Relaxed surfaces of Y5S7 (C2/m)

Miller indices refer to the conventional cell with roughly a = 12.8 Å, b = 3.8 Å, c = 11.6 Å, beta = 104.8°. A slab's termination, or an adsorbate's site, needn't be the most stable one. Unless it was free, the lattice is the bulk crystal's, which may come from another functional.

A (31-1) slab (28 S and 20 Y atoms), relaxed in r2SCAN:
48
Lattice="8.6 0 0 3.8749 11.2624 0 0 0 25.7436" pbc="T T F"
S 5.234 2.556 7.419
Y 2.63 2.572 8.26
S 8.861 0.851 8.408
S 8.801 4.178 8.36
Y 6.156 4.827 8.491
S 3.505 5.43 8.503
Y 6.152 0.382 8.686
S 7.359 11.126 8.815
S 7.008 7.42 8.921
Y 9.709 6.674 8.97
S 10.949 9.141 9.286
Y 5.075 9.714 9.472
Y 8.514 2.512 10.699
S 2.626 2.827 10.832
S 6.282 4.37 11.112
Y 3.664 5.249 11.248
S 6.247 1.012 11.258
Y 3.576 0.423 11.491
S 9.801 6.211 11.501
Y 7.231 6.973 11.669
S 4.757 11.152 11.685
S 4.604 7.799 11.778
Y 11.054 9.623 12.15
S 8.34 9.335 12.351
S 8.677 3.061 13.393
Y 5.963 2.773 13.594
S 3.812 4.596 13.966
S 3.66 1.244 14.059
Y 9.786 5.422 14.075
S 7.216 6.185 14.243
Y 0.966 0.71 14.252
S 6.895 0.121 14.486
Y 4.753 7.147 14.496
S 10.735 8.025 14.632
S 5.791 9.568 14.911
Y 8.502 9.883 15.044
Y 3.342 2.682 16.272
S 6.068 3.255 16.457
S 10.008 4.976 16.823
Y 7.308 5.721 16.774
S 1.058 1.27 16.928
Y 6.99 0.751 17.057
S 4.912 6.966 17.241
S 4.281 0.283 17.336
Y 10.861 7.569 17.252
S 8.215 8.217 17.384
Y 5.787 9.823 17.483
S 11.783 9.84 18.325

A (001) slab (7 S and 5 Y atoms), relaxed in r2SCAN with the first 4 atoms held:
12
Lattice="3.8098 0 0 -1.9049 6.4267 0 0 0 24.9737" pbc="T T F"
S 1.905 1.89 10.64
Y 0 3.311 12.167
S 1.905 5.26 12.473
S 1.905 2.058 14.026
S 0 1.288 7.533
Y 1.905 2.957 8.259
S 0 4.636 9.254
Y 0 0.019 9.96
Y 0 0.217 14.888
S 0 4.973 15.807
Y 1.905 3.173 16.455
S 0 1.547 17.228

A (101) slab (21 S and 15 Y atoms), relaxed in r2SCAN with the first 12 atoms held:
36
Lattice="3.8098 0 0 0 19.3731 0 0 0 25.8826" pbc="T T F"
S 1.905 18.168 11.374
S 0 2.348 11.652
S 0 5.858 12.242
Y 1.905 7.816 12.694
Y 0 0 12.941
S 0 9.687 12.941
Y 1.905 15.614 12.852
Y 1.905 3.759 13.03
Y 1.905 11.557 13.189
S 0 13.515 13.64
S 0 17.025 14.23
S 1.905 1.205 14.508
S 0 12.474 7.91
S 1.905 16.535 7.854
S 1.905 0.697 8.549
S 1.905 4.524 8.892
Y 1.905 14.113 8.927
Y 0 2.504 9.019
Y 0 17.797 9.217
Y 0 6.336 9.605
S 1.905 8.383 9.703
Y 0 10.531 9.724
S 1.905 12.065 10.716
S 0 15.305 10.73
S 0 4.068 15.153
S 1.905 7.308 15.167
Y 0 8.843 16.158
S 1.905 10.99 16.179
Y 0 13.037 16.278
Y 0 1.576 16.666
Y 0 16.869 16.863
Y 1.905 5.26 16.955
S 1.905 14.849 16.99
S 1.905 18.676 17.334
S 1.905 2.838 18.028
S 0 6.9 17.973

A (203) slab (28 S and 20 Y atoms), relaxed in r2SCAN with the first 15 atoms held:
48
Lattice="3.8098 0 0 -1.9049 24.8909 0 0 0 27.2476" pbc="T T F"
Y 1.905 22.886 11.7
Y 0 19.155 12.174
Y 1.905 15.425 12.649
S 0 2.129 13.447
S 0 5.687 13.506
S 1.905 20.581 13.544
S 0 9.578 13.624
Y 1.905 11.464 13.589
Y 1.905 7.691 13.659
S 0 13.468 13.742
S 0 23.465 13.704
S 0 17.026 13.8
Y 1.905 3.73 14.599
Y 0 0 15.073
Y 0 21.16 15.547
S 1.905 15.498 7.616
S 0 11.386 8.205
Y 1.905 13.102 8.911
Y 0 16.569 9.088
S 1.905 3.86 10.379
Y 0 9.812 10.456
S 1.905 0.048 10.634
S 1.905 7.751 10.632
S 0 21.337 10.611
S 0 14.52 10.655
S 1.905 17.7 10.745
Y 0 1.91 10.824
Y 0 5.751 10.835
S 1.905 11.553 11.062
S 1.905 7.542 16.178
S 1.905 1.461 16.372
Y 0 13.334 16.412
S 0 4.386 16.648
S 1.905 11.307 16.619
Y 0 17.115 16.615
S 1.905 19.212 16.607
S 1.905 15.188 16.707
S 1.905 22.747 16.751
Y 0 9.205 16.918
Y 1.905 5.84 18.27
Y 0 2.206 18.474
S 0 7.602 19.03
S 0 17.508 19.3
Y 1.905 19.298 19.267
Y 1.905 23.181 19.338
S 1.905 0.117 19.498
S 1.905 3.619 19.682
S 0 21.232 19.853

A (20-3) slab (42 S and 30 Y atoms), relaxed in r2SCAN with the first 26 atoms held:
72
Lattice="7.6195 0 0 1.9049 19.8289 0 0 0 26.2158" pbc="T T F"
S 1.905 16.5 11.289
S 5.715 16.5 11.289
S 3.81 13.175 11.572
S 7.62 13.175 11.572
S 1.905 9.638 12.118
S 5.715 9.638 12.118
S 1.905 5.822 12.515
S 5.715 5.822 12.515
Y 3.81 7.858 12.969
Y 7.62 7.858 12.969
Y 3.81 15.624 12.96
Y 7.62 15.624 12.96
Y 3.81 3.937 13.108
Y 7.62 3.937 13.108
Y 3.81 0.015 13.247
Y 7.62 0.015 13.247
Y 1.905 12.078 13.256
Y 5.715 12.078 13.256
S 1.905 2.051 13.701
S 5.715 2.051 13.701
S 3.81 18.065 14.098
S 7.62 18.065 14.098
S 1.905 14.528 14.644
S 5.715 14.528 14.644
S 3.81 11.202 14.927
S 7.62 11.202 14.927
S 5.715 2.59 8.111
S 1.898 18.59 8.075
S 5.722 18.59 8.075
S 7.619 14.788 8.332
S 3.81 14.831 8.377
S 3.803 11.138 8.841
S 7.626 11.131 8.843
Y 3.955 1.006 9.402
Y 7.475 1.006 9.402
Y 1.911 13.289 9.431
Y 5.708 13.294 9.431
Y 7.62 17.239 9.368
Y 3.81 17.322 9.413
S 3.865 7.299 9.536
S 7.565 7.298 9.54
Y 1.904 9.327 9.504
Y 5.715 9.348 9.5
Y 5.715 4.956 9.722
Y 1.905 5.506 9.966
S 3.606 3.517 10.472
S 7.823 3.517 10.472
S 1.905 0.038 11.041
S 7.62 19.78 11.105
S 5.715 7.922 15.111
S 1.905 7.835 15.175
S 3.606 4.356 15.744
S 7.823 4.356 15.743
Y 1.905 2.367 16.25
Y 5.715 2.918 16.494
S 3.865 0.575 16.676
S 7.565 0.575 16.68
Y 3.81 18.375 16.712
Y 7.619 18.354 16.716
Y 3.955 6.867 16.814
Y 7.475 6.867 16.814
Y 1.905 10.38 16.803
Y 5.715 10.464 16.848
Y 3.804 14.413 16.785
Y 7.626 14.409 16.785
S 1.911 16.565 17.375
S 5.708 16.571 17.372
S 1.905 12.871 17.838
S 5.715 12.914 17.884
S 5.715 5.284 18.105
S 3.817 9.112 18.141
S 7.612 9.112 18.14

A (311) slab (28 S and 20 Y atoms), relaxed in r2SCAN:
48
Lattice="8.6 0 0 0.3381 12.2087 0 0 0 25.3778" pbc="T T F"
S 7.569 5.77 7.643
S 3.882 10.902 8.356
Y 5.241 6.585 8.451
S 8.471 0.575 8.637
S 2.745 7.195 8.706
Y 6.348 11.688 8.822
Y 2.533 1.087 8.901
S 5.182 1.962 8.871
S 1.738 3.595 8.914
Y 7.689 3.446 9.233
Y 0.212 7.592 9.293
S 6.254 8.617 9.784
S 5.324 4.842 10.408
Y 2.633 5.309 10.723
S 1.168 9.602 10.989
Y 3.907 9.987 10.963
S 8.684 5.903 11.25
Y 0.348 12.139 11.346
S 6.224 11.635 11.396
S 2.676 0.557 11.49
Y 4.942 2.176 11.711
S 7.66 2.441 11.722
Y 6.274 6.86 12.042
S 3.589 7.441 12.44
S 2.818 3.649 12.938
Y 0.132 4.23 13.336
S 7.347 8.649 13.656
Y 1.465 8.914 13.667
S 3.73 10.533 13.888
Y 6.396 11.16 14.031
S 0.521 11.664 13.982
S 6.323 5.187 14.128
Y 2.5 1.102 14.415
S 5.239 1.488 14.389
Y 3.773 5.781 14.655
S 1.083 6.248 14.97
S 0.152 2.473 15.594
Y 6.194 3.498 16.084
Y 7.317 7.644 16.145
S 4.668 7.495 16.464
S 1.224 9.128 16.507
Y 3.873 10.003 16.477
Y 0.396 11.611 16.556
S 3.661 3.895 16.672
S 6.535 10.515 16.741
Y 1.166 4.505 16.927
S 2.525 0.188 17.022
S 7.437 5.32 17.735

A (20-3) slab (21 S and 15 Y atoms), relaxed in r2SCAN with the first 14 atoms held:
36
Lattice="3.8098 0 0 1.9049 19.8289 0 0 0 25.9324" pbc="T T F"
S 3.81 19.825 11.005
S 1.905 16.5 11.289
S 3.81 13.175 11.572
S 1.905 9.638 12.118
S 1.905 5.822 12.515
Y 3.81 7.858 12.969
Y 3.81 15.624 12.96
Y 3.81 3.937 13.108
Y 3.81 0.015 13.247
Y 1.905 12.078 13.256
S 1.905 2.051 13.701
S 3.81 18.065 14.098
S 1.905 14.528 14.644
S 3.81 11.202 14.927
S 1.905 2.773 8.02
S 1.905 18.572 8.027
S 3.81 14.8 8.396
S 3.81 11.013 8.879
Y 3.81 1.196 9.08
Y 1.905 13.304 9.439
Y 3.81 17.382 9.39
S 3.81 7.143 9.539
Y 1.905 9.222 9.512
Y 1.905 4.933 9.719
S 3.81 3.369 10.681
S 1.905 7.911 15.043
S 3.81 4.245 16.208
Y 1.905 2.318 16.302
Y 3.81 6.95 16.561
S 3.81 0.391 16.661
Y 3.81 18.232 16.718
Y 1.905 10.393 16.799
Y 3.81 14.312 16.777
S 1.905 16.442 17.412
S 1.905 12.812 17.887
S 3.81 9.005 18.112

A (313) slab (35 S and 25 Y atoms), relaxed in r2SCAN with the first 22 atoms held:
60
Lattice="8.6 0 0 -3.1987 15.3658 0 0 0 26.1155" pbc="T T F"
S 2.678 0.537 11.251
S 5.335 4.879 11.563
Y 0.189 8.112 11.81
Y 5.006 1.98 11.943
S 3.742 11.131 11.978
S 7.728 2.291 12.058
Y -2.136 11.442 12.092
Y 2.681 5.31 12.225
S 6.135 8.543 12.472
S 0.191 12.885 12.785
S 0.169 5.739 13.058
Y 2.87 13.422 13.058
S 5.548 13.959 13.331
S 2.803 2.935 13.643
Y 6.257 6.168 13.89
Y 2.474 0.036 14.023
S 5.196 0.347 14.138
S 1.21 9.187 14.058
Y 3.932 9.498 14.172
Y 0.15 3.366 14.305
S 3.603 6.599 14.552
S 6.26 10.941 14.865
S 0.313 15.025 7.766
Y 5.075 11.752 8.013
Y 6.011 0.256 8.35
S 4.788 9.291 8.446
S 2.68 12.489 8.361
S -0.111 1.37 8.557
Y 2.542 1.851 8.965
S 5.203 2.619 9.164
S -0.874 6.68 9.571
S -2.291 13.064 9.827
Y 2.58 10.108 9.851
Y 7.691 4.006 10.023
S 1.774 4.164 9.968
Y 0.45 13.385 10.026
Y 5.302 7.316 10.236
S 0.013 10.537 10.408
S 2.727 14.862 10.813
Y 0.014 0.007 10.998
S 2.72 7.702 10.978
S 6.218 3.776 15.137
Y 0.324 11.471 15.118
S 3.013 11.982 15.302
S 0.325 0.941 15.708
Y 3.636 4.162 15.879
S -1.436 7.314 16.148
Y 1.247 7.472 16.093
Y 5.29 13.459 16.089
Y 6.358 1.37 16.264
S -0.57 13.78 16.288
S 1.212 4.798 16.544
S 3.735 8.859 16.951
Y 6.396 9.627 17.151
S 0.449 10.108 17.559
S 4.15 2.188 17.67
Y 2.927 11.222 17.766
S 3.059 14.355 17.754
Y 0.664 15.091 18.102
S 5.427 11.819 18.349
